Relaxed structures from a DFT study of interstitial F in amorphous InGaZnO4

They can include metastable forms and reference structures, such as a clean host or a free molecule. Learned potentials proposed many of the starting structures, and made any amorphous part.

A periodic cell (FGa24In24O96Zn24, charge -1), relaxed in r2SCAN:
169
Lattice="12.9342 0 0 0 12.9342 0 0 0 12.9342" pbc="T T T"
O 1.101 1.42 0.02
O 0.447 11.278 0.072
O 12.048 3.261 0.192
O 1.986 4.414 0.21
In 7.744 8.738 0.285
O 11.584 8.676 0.321
In 10.205 11.855 0.294
O 5.346 11.291 0.45
In 10.213 4.134 0.554
O 8.265 5.264 0.812
O 8.837 2.576 0.93
Zn 3.821 3.79 0.867
O 0.954 6.966 0.904
O 10.884 6.103 0.971
Zn 7.126 3.637 1.097
O 2.695 9.57 1.083
Zn 7.101 11.442 1.282
O 10.986 0.386 1.477
Ga 1.565 10.977 1.524
Zn 2.166 1.337 1.611
Zn 12.133 1.978 1.641
O 4.611 7.546 1.555
In 4.667 9.812 1.775
O 2.734 12.412 1.765
O 9.111 8.136 1.86
Ga 10.789 8.953 1.94
In 2.506 7.645 1.992
O 6.727 9.55 1.992
Zn 12.474 6.355 2.071
Ga 8.872 6.33 2.202
O 7.908 12.828 2.17
O 5.64 3.939 2.299
O 10.443 10.714 2.29
O 3.053 2.828 2.525
In 9.38 1.37 2.682
O 10.744 3.048 2.716
O 0.445 0.993 2.768
In 5.25 5.928 2.88
Zn 11.967 12.261 2.902
O 0.446 10.878 2.977
O 5.201 0.54 3.075
O 3.079 5.913 3.145
O 11.859 8.007 3.137
O 7.234 6.594 3.182
Zn 4.913 2.455 3.302
O 0.008 4.984 3.317
Ga 3.702 12.438 3.32
In 1.897 4.206 3.604
Zn 7.401 8.623 3.587
O 4.187 10.698 3.654
Ga 6.885 0.028 3.789
O 9.729 5.829 3.781
O 2.39 8.66 3.782
O 10.424 0.013 4.131
O 7.796 1.604 4.142
In 11.246 4.281 4.324
In 0.438 9.242 4.341
In 9.642 10.943 4.374
O 7.495 11.301 4.444
Ga 0.965 1.077 4.499
O 2.743 0.392 4.67
O 8.998 8.889 4.696
Zn 7.739 5.602 4.885
In 10.678 7.573 4.873
O 0.991 2.838 4.96
O 5.43 5.864 5.012
Zn 2.513 6.767 5.048
O 6.044 8.918 4.988
Ga 3.498 9.557 5.103
O 11.581 9.867 5.18
O 5.066 2.749 5.281
O 0.645 7.298 5.319
O 12.827 0.117 5.627
O 2.816 4.747 5.614
O 6.003 0.019 5.743
Ga 6.306 10.674 5.747
O 10.983 2.882 5.893
O 8.007 3.966 5.852
Ga 4.634 4.478 5.894
O 11.121 5.771 6.024
O 3.736 7.911 5.979
O 1.75 10.101 6.013
In 10.793 0.679 6.149
In 7.077 2.021 6.053
In 4.161 0.871 6.2
Ga 5.567 7.529 6.156
O 4.501 10.641 6.307
O 7.438 6.801 6.408
O 9.987 11.547 6.471
Zn 1.045 11.917 6.557
Zn 8.412 8.481 6.728
Ga 9.502 3.49 6.818
In 1.599 3.359 6.86
O 10.466 8.248 6.946
In 12.912 6.352 7.002
Ga 11.133 10.046 7.006
O 8.941 1.675 7.084
O 7.319 10.067 7.252
O 2.769 12.543 7.421
O 3.357 2.367 7.547
O 5.38 4.618 7.599
Ga 1.272 9.447 7.734
Zn 10.034 6.427 7.814
O 12.77 10.758 7.847
Ga 3.757 11.063 7.941
Zn 8.67 11.312 7.89
O 5.955 1.698 7.968
O 0.692 1.805 7.955
O 1.05 4.921 7.982
O 5.617 7.68 8.103
O 0.54 7.915 8.221
O 9.416 4.589 8.302
In 6.974 6.031 8.418
O 11.003 0.535 8.471
Ga 4.854 3.087 8.454
Zn 2.216 0.968 8.723
O 8.597 7.426 8.736
F 11.679 6.015 8.834
O 2.703 9.84 8.809
O 10.242 10.304 8.778
O 5.239 11.365 8.923
Zn 6.11 0.127 9.03
Zn 9.156 1.242 9.002
In 6.096 9.394 9.132
O 8.021 12.609 9.123
Ga 12.332 1.65 9.224
In 11.628 11.668 9.566
Zn 0.378 4.53 9.739
O 11.759 3.29 9.761
Ga 10.057 4.044 10.005
Zn 0.077 7.554 10.035
In 9.51 8.729 10.071
O 0.057 0.165 10.225
O 4.489 3.313 10.197
O 9.02 2.576 10.314
O 7.036 5.227 10.297
O 7.753 9.859 10.267
O 2.978 0.742 10.407
O 1.456 3.133 10.718
O 11.293 7.929 10.736
O 4.902 9.537 10.941
O 0.536 5.961 11.025
O 0.776 9.195 10.954
In 2.815 9.242 10.995
Ga 3.132 2.441 11.074
In 7.927 11.745 11.07
O 5.957 12.711 11.151
Zn 5.845 4.168 11.325
O 10.014 5.143 11.493
O 11.111 10.904 11.481
O 2.959 11.261 11.621
Ga 4.783 11.295 11.62
In 1.495 12.722 11.713
O 9.234 0.164 11.838
Zn 7.993 6.043 11.757
O 3.138 7.274 11.94
Zn 8.502 1.92 12.045
O 9.059 7.712 11.953
Ga 12.489 9.829 12.15
Zn 5.456 1.238 12.3
O 6.676 2.681 12.332
Ga 10.784 7.048 12.28
O 6.485 7.412 12.283
Ga 0.766 3.181 12.432
Ga 1.706 6.091 12.385
Ga 4.819 6.889 12.669
O 3.828 2.086 12.762
O 4.875 5.071 12.786
O 8.401 10.707 12.899

A periodic cell (FGa24In24O96Zn24, charge -1), relaxed in HSE06:
169
Lattice="12.9342 0 0 0 12.9342 0 0 0 12.9342" pbc="T T T"
O 1.126 1.426 0.007
O 0.49 11.297 0.077
O 12.048 3.261 0.215
O 1.974 4.428 0.195
In 7.757 8.716 0.294
In 10.187 11.855 0.291
O 11.594 8.765 0.358
In 10.213 4.166 0.468
O 5.357 11.266 0.471
O 8.297 5.272 0.838
O 8.872 2.594 0.915
Zn 3.799 3.792 0.852
O 10.962 6.1 0.89
O 0.982 6.97 0.91
Zn 7.148 3.647 1.093
O 2.718 9.575 1.118
Zn 7.124 11.42 1.292
O 10.964 0.368 1.482
Ga 1.58 10.976 1.538
Zn 2.133 1.334 1.631
O 4.616 7.538 1.569
Zn 12.083 1.987 1.672
O 9.141 8.098 1.835
In 4.686 9.799 1.789
O 2.728 12.417 1.787
In 2.52 7.65 1.999
Ga 10.787 8.969 1.989
O 6.741 9.527 1.995
Zn 12.494 6.337 2.068
Ga 8.851 6.316 2.241
O 7.891 12.824 2.191
O 5.654 3.949 2.3
O 10.407 10.715 2.319
O 3.038 2.843 2.522
In 9.361 1.37 2.681
O 0.427 0.999 2.776
O 10.729 3.013 2.769
In 5.24 5.917 2.883
Zn 11.95 12.253 2.903
O 0.43 10.857 2.965
O 5.193 0.545 3.089
O 11.859 7.995 3.145
O 3.077 5.914 3.15
O 7.225 6.576 3.205
Zn 4.904 2.466 3.293
O 0.009 4.968 3.33
Ga 3.709 12.431 3.323
In 1.899 4.21 3.619
Zn 7.403 8.601 3.591
O 4.183 10.687 3.647
Ga 6.873 0.043 3.806
O 9.751 5.835 3.785
O 2.376 8.656 3.785
O 7.787 1.613 4.138
O 10.405 12.932 4.141
In 11.238 4.28 4.324
In 0.434 9.237 4.341
In 9.621 10.946 4.392
Ga 0.962 1.079 4.498
O 7.478 11.321 4.48
O 2.737 0.384 4.66
O 9.008 8.888 4.677
Zn 7.686 5.582 4.916
In 10.685 7.574 4.881
O 1.038 2.827 4.972
O 5.415 5.866 5.012
O 6.055 8.896 4.989
Zn 2.506 6.775 5.054
Ga 3.482 9.561 5.097
O 11.587 9.843 5.186
O 5.05 2.774 5.274
O 0.643 7.311 5.338
O 12.825 0.125 5.626
O 2.802 4.762 5.623
Ga 6.311 10.626 5.748
O 5.984 0.086 5.751
O 10.986 2.876 5.881
O 8 3.944 5.854
Ga 4.614 4.487 5.899
In 7.065 2.018 6.05
O 11.133 5.787 6.023
O 3.736 7.923 5.972
O 1.753 10.104 6.011
In 10.794 0.671 6.132
In 4.139 0.901 6.165
Ga 5.553 7.529 6.161
O 4.51 10.642 6.284
O 7.406 6.791 6.43
O 9.995 11.528 6.474
Zn 1.039 11.916 6.556
Zn 8.41 8.459 6.721
Ga 9.5 3.452 6.8
In 1.604 3.361 6.869
O 10.44 8.248 6.942
O 8.949 1.639 7.043
In 12.91 6.366 7.011
Ga 11.136 10.033 7.004
O 7.325 10.044 7.247
O 2.777 12.548 7.398
O 3.372 2.372 7.533
O 5.352 4.64 7.601
Ga 1.279 9.449 7.729
Zn 10.023 6.376 7.795
O 12.772 10.749 7.841
Ga 3.762 11.072 7.912
Zn 8.682 11.275 7.899
O 5.998 1.737 7.996
O 0.709 1.813 7.962
O 1.01 4.91 7.966
O 5.605 7.715 8.108
O 0.55 7.922 8.223
O 9.449 4.533 8.28
In 6.921 6.066 8.438
O 11.023 0.52 8.459
Ga 4.864 3.096 8.451
Zn 2.233 0.962 8.709
O 8.605 7.379 8.738
F 11.67 6.057 8.84
O 2.711 9.857 8.793
O 10.265 10.288 8.789
O 5.25 11.371 8.876
Zn 6.124 0.129 9.009
Zn 9.156 1.192 8.956
In 6.092 9.421 9.133
O 8.02 12.572 9.124
Ga 12.345 1.638 9.219
In 11.639 11.665 9.555
Zn 0.369 4.527 9.742
O 11.758 3.264 9.774
Ga 10.033 3.971 9.98
Zn 0.076 7.573 10.043
In 9.509 8.695 10.04
O 0.073 0.148 10.209
O 4.467 3.322 10.184
O 7.772 9.852 10.233
O 9.007 2.503 10.277
O 6.984 5.256 10.29
O 2.969 0.753 10.405
O 1.441 3.135 10.729
O 11.305 7.989 10.769
O 4.904 9.563 10.927
O 0.586 5.98 10.995
O 0.797 9.205 10.974
In 2.828 9.258 10.976
Ga 3.116 2.45 11.068
In 7.911 11.722 11.069
O 5.954 12.693 11.16
Zn 5.813 4.178 11.325
O 9.904 5.05 11.451
O 11.151 10.963 11.494
O 2.963 11.268 11.62
Zn 8.04 6.027 11.719
Ga 4.78 11.297 11.655
In 1.503 12.734 11.706
O 9.173 0.138 11.876
O 3.156 7.3 11.942
O 9.072 7.722 11.942
Zn 8.503 1.923 12.037
Ga 12.519 9.882 12.151
Zn 5.47 1.262 12.271
O 6.684 2.704 12.329
O 6.499 7.409 12.301
Ga 0.759 3.182 12.443
Ga 1.722 6.109 12.376
Ga 10.817 7.216 12.361
O 3.842 2.104 12.736
Ga 4.83 6.896 12.674
O 4.86 5.085 12.792
O 8.402 10.678 12.893
